Relaxed structures: Fm-3m CaF2(111) on F-43m GaAs(111)A

4 cells of CaF2(111) on 4 of GaAs(111)A, with [1-10] along [10-1]; the film is strained by +4.1% and +4.1% in the plane and −3.8% along its normal. The learned potential PET-MAD placed the film on the substrate, for up to three pairs of terminations. DFT then relaxed up to 6 Å on each side of the interface, with the rest of the substrate held and the rest of the film rigid, and the same atoms of each slab alone.

The interface (28 As, 24 Ca, 48 F and 28 Ga atoms), relaxed in r2SCAN+rVV10:
128
Lattice="7.9899 0 0 3.9949 6.9194 0 0 0 53.76" pbc="T T F"
Ga 7.988 0.003 6.943
As 3.997 2.302 7.808
As 7.989 2.205 8.233
As 5.909 5.815 8.222
As 10.079 5.814 8.228
Ga 3.997 0.145 8.89
Ga 2.13 3.381 8.885
Ga 5.86 3.387 8.889
Ga 4.004 6.919 9.451
As 5.996 3.461 11.418
As 9.984 3.462 11.415
As 7.991 6.913 11.417
As 3.994 6.918 11.754
Ga 1.998 1.153 12.307
Ga 5.992 1.153 12.307
Ga 3.995 4.613 12.307
Ga 7.99 4.613 12.307
As 1.998 1.153 14.753
As 5.992 1.153 14.753
As 3.995 4.613 14.753
As 7.99 4.613 14.753
Ga 3.995 2.307 15.569
Ga 7.99 2.307 15.569
Ga 5.992 5.766 15.569
Ga 9.987 5.766 15.569
As 3.995 2.307 18.015
As 7.99 2.307 18.015
As 5.992 5.766 18.015
As 9.987 5.766 18.015
Ga 0 0 18.83
Ga 3.995 0 18.83
Ga 1.998 3.46 18.83
Ga 5.992 3.46 18.83
As 0 0 21.277
As 3.995 0 21.277
As 1.998 3.46 21.277
As 5.992 3.46 21.277
Ga 1.998 1.153 22.092
Ga 5.992 1.153 22.092
Ga 3.995 4.613 22.092
Ga 7.99 4.613 22.092
As 1.992 1.15 24.535
As 6.007 1.154 24.532
As 4.003 4.624 24.532
As 8.002 4.619 24.56
Ga 3.999 2.308 25.295
Ga 7.994 2.306 25.386
Ga 5.994 5.769 25.386
Ga 10.008 5.777 25.392
As 7.988 2.039 27.839
As 3.988 2.301 27.768
As 5.761 5.896 27.838
As 10.273 5.93 27.847
Ga 6.125 3.535 28.119
Ga 9.852 3.558 28.119
Ga 8.008 6.751 28.12
F 6.024 3.476 30.222
F 9.968 3.48 30.227
F 8 6.89 30.228
F 0.007 0.001 30.752
Ca 4 2.307 31
Ca 7.997 2.253 30.99
Ca 5.952 5.794 30.99
Ca 10.041 5.795 30.992
F 2.101 1.211 31.705
F 5.903 1.211 31.706
F 4.002 4.501 31.706
F 7.994 4.613 31.699
F 3.999 2.306 33.326
F 7.995 2.289 33.265
F 5.982 5.776 33.265
F 10.007 5.775 33.266
Ca 2.003 1.154 34
Ca 5.994 1.154 34
Ca 3.999 4.61 34
Ca 7.993 4.612 33.987
F 0.004 0 34.718
F 6.01 3.467 34.708
F 9.978 3.468 34.708
F 7.994 6.903 34.708
F 2.001 1.152 36.295
F 5.995 1.152 36.295
F 3.998 4.612 36.295
F 7.993 4.612 36.295
Ca 2 3.459 37.01
Ca 5.995 3.459 37.01
Ca 3.998 6.918 37.01
Ca 7.992 6.918 37.01
F 3.998 2.305 37.724
F 7.993 2.305 37.724
F 5.996 5.765 37.724
F 9.991 5.765 37.724
F 2.001 3.459 39.311
F 5.995 3.459 39.311
F 3.998 6.918 39.311
F 7.993 6.918 39.311
Ca 3.997 2.305 40.025
Ca 7.992 2.305 40.025
Ca 5.995 5.765 40.025
Ca 9.99 5.765 40.025
F 2.001 1.152 40.739
F 5.995 1.152 40.739
F 3.998 4.612 40.739
F 7.993 4.612 40.739
F 3.999 2.304 42.328
F 7.994 2.304 42.328
F 5.997 5.764 42.328
F 9.992 5.764 42.328
Ca 1.997 1.151 43.045
Ca 5.992 1.151 43.045
Ca 3.994 4.611 43.045
Ca 7.989 4.611 43.045
F 2.003 3.458 43.768
F 5.998 3.458 43.768
F 4.001 6.918 43.768
F 7.996 6.918 43.768
F 2.007 1.152 45.323
F 6.001 1.152 45.323
F 4.004 4.611 45.323
F 7.999 4.611 45.323
Ca 2.003 3.455 46.053
Ca 5.998 3.455 46.053
Ca 4 6.915 46.053
Ca 7.995 6.915 46.053
F 4.005 2.308 46.787
F 8 2.308 46.787
F 6.003 5.767 46.787
F 9.998 5.767 46.787

The strained slab of Fm-3m CaF2(111) alone (24 Ca and 48 F atoms), relaxed in r2SCAN+rVV10:
72
Lattice="7.9899 0 0 3.9949 6.9194 0 0 0 30.24" pbc="T T F"
F 7.99 6.914 6.848
F 1.999 3.453 6.853
F 5.994 3.452 6.856
F 4 6.915 6.855
Ca 3.996 2.3 7.587
Ca 7.992 2.297 7.587
Ca 5.994 5.761 7.585
Ca 9.985 5.759 7.587
F 2 1.148 8.318
F 5.992 1.143 8.316
F 3.994 4.609 8.316
F 7.992 4.609 8.318
F 3.994 2.3 9.872
F 7.988 2.299 9.873
F 5.988 5.76 9.871
F 9.987 5.758 9.874
Ca 1.991 1.144 10.595
Ca 5.986 1.147 10.594
Ca 3.987 4.605 10.593
Ca 7.982 4.606 10.593
F 1.994 3.452 11.311
F 5.988 3.454 11.31
F 7.985 6.914 11.311
F 11.981 6.915 11.31
F 1.993 1.147 12.9
F 5.988 1.147 12.9
F 3.99 4.607 12.9
F 7.985 4.607 12.9
Ca 5.987 3.454 13.614
Ca 9.982 3.454 13.614
Ca 7.985 6.914 13.614
Ca 11.98 6.914 13.614
F 3.99 2.301 14.329
F 7.985 2.301 14.329
F 5.988 5.76 14.329
F 9.983 5.76 14.329
F 5.988 3.454 15.916
F 9.983 3.454 15.916
F 7.985 6.914 15.916
F 11.98 6.914 15.916
Ca 3.99 2.301 16.63
Ca 7.985 2.301 16.63
Ca 5.987 5.76 16.63
Ca 9.982 5.76 16.63
F 1.993 1.147 17.344
F 5.988 1.147 17.344
F 3.99 4.607 17.344
F 7.985 4.607 17.344
F 3.991 2.299 18.933
F 7.986 2.299 18.933
F 5.989 5.759 18.933
F 9.984 5.759 18.933
Ca 1.989 1.147 19.65
Ca 5.984 1.147 19.65
Ca 3.986 4.606 19.65
Ca 7.981 4.606 19.65
F 1.996 3.454 20.372
F 5.991 3.454 20.372
F 3.993 6.913 20.372
F 7.988 6.913 20.372
F 1.999 1.147 21.928
F 5.994 1.147 21.928
F 3.996 4.606 21.928
F 7.991 4.606 21.928
Ca 1.995 3.451 22.658
Ca 5.99 3.451 22.658
Ca 3.993 6.91 22.658
Ca 7.988 6.91 22.658
F 3.997 2.303 23.392
F 7.992 2.303 23.392
F 5.995 5.763 23.392
F 9.99 5.763 23.392

The interface (28 As, 24 Ca, 48 F and 28 Ga atoms), relaxed in r2SCAN+rVV10:
128
Lattice="7.9899 0 0 3.9949 6.9194 0 0 0 56" pbc="T T F"
As 4.051 2.331 7.618
As 7.944 2.33 7.62
As 5.997 5.704 7.615
Ga 0.418 0.232 8.717
Ga 3.59 0.231 8.714
Ga 2.004 2.982 8.714
Ga 5.997 3.459 8.695
As 5.994 3.458 11.149
As 9.989 3.481 11.123
As 8.008 6.909 11.127
As 11.969 6.908 11.126
Ga 5.993 1.17 11.947
Ga 4.011 4.605 11.948
Ga 7.975 4.605 11.947
Ga 1.998 1.155 11.951
As 1.998 1.153 14.405
As 5.992 1.153 14.405
As 3.995 4.613 14.405
As 7.99 4.613 14.405
Ga 3.995 2.307 15.22
Ga 7.99 2.307 15.22
Ga 5.992 5.766 15.22
Ga 9.987 5.766 15.22
As 3.995 2.307 17.667
As 7.99 2.307 17.667
As 5.992 5.766 17.667
As 9.987 5.766 17.667
Ga 0 0 18.482
Ga 3.995 0 18.482
Ga 1.998 3.46 18.482
Ga 5.992 3.46 18.482
As 0 0 20.928
As 3.995 0 20.928
As 1.998 3.46 20.928
As 5.992 3.46 20.928
Ga 1.998 1.153 21.744
Ga 5.992 1.153 21.744
Ga 3.995 4.613 21.744
Ga 7.99 4.613 21.744
As 1.998 1.153 24.19
As 5.992 1.153 24.19
As 3.995 4.613 24.19
As 7.99 4.613 24.19
Ga 3.983 2.315 24.935
Ga 8.005 2.315 24.922
Ga 9.988 5.751 24.933
Ga 5.993 5.765 25.248
As 7.946 2.27 27.337
As 4.014 2.292 27.358
As 9.993 5.772 27.354
Ga 9.968 3.436 27.578
As 6.009 5.764 27.968
Ga 4.222 0.118 28.491
Ga 7.794 0.097 28.486
Ga 5.991 3.22 28.491
As 6.008 1.139 30.045
F 6.006 5.687 31.771
F 3.916 2.28 31.936
F 8.092 2.279 31.946
F 10.001 5.603 31.93
Ca 2.01 3.389 32.644
Ca 6.006 3.386 32.607
Ca 4.01 6.844 32.608
Ca 8.001 6.844 32.608
F 6.004 1.077 33.345
F 4.061 4.569 33.349
F 7.952 4.571 33.35
F 2.012 1.01 33.352
F 2.012 3.382 34.896
F 6.006 3.372 34.897
F 3.998 6.848 34.899
F 8.014 6.848 34.9
Ca 2.011 1.069 35.621
Ca 6.006 1.076 35.62
Ca 4.014 4.538 35.621
Ca 7.999 4.538 35.621
F 4.005 2.232 36.338
F 8.008 2.231 36.338
F 6.006 5.688 36.335
F 10.001 5.683 36.338
F 2.011 1.075 37.92
F 6.006 1.075 37.92
F 4.009 4.535 37.92
F 8.004 4.535 37.92
Ca 4.008 2.229 38.634
Ca 8.003 2.229 38.634
Ca 6.006 5.688 38.634
Ca 10.001 5.688 38.634
F 2.011 3.382 39.349
F 6.006 3.382 39.349
F 4.009 6.841 39.349
F 8.004 6.841 39.349
F 4.009 2.228 40.936
F 8.004 2.228 40.936
F 6.006 5.688 40.936
F 10.001 5.688 40.936
Ca 2.011 3.382 41.65
Ca 6.006 3.382 41.65
Ca 4.008 6.841 41.65
Ca 8.003 6.841 41.65
F 2.012 1.075 42.364
F 6.006 1.075 42.364
F 4.009 4.535 42.364
F 8.004 4.535 42.364
F 2.013 3.383 43.953
F 6.008 3.383 43.953
F 4.01 6.843 43.953
F 8.005 6.843 43.953
Ca 2.007 1.076 44.67
Ca 6.002 1.076 44.67
Ca 4.005 4.536 44.67
Ca 8 4.536 44.67
F 4.012 2.229 45.392
F 8.007 2.229 45.392
F 6.009 5.689 45.392
F 10.004 5.689 45.392
F 2.017 1.076 46.948
F 6.012 1.076 46.948
F 4.015 4.536 46.948
F 8.01 4.536 46.948
Ca 4.011 2.232 47.678
Ca 8.006 2.232 47.678
Ca 6.009 5.692 47.678
Ca 10.004 5.692 47.678
F 2.018 3.379 48.412
F 6.014 3.379 48.412
F 4.016 6.839 48.412
F 8.011 6.839 48.412
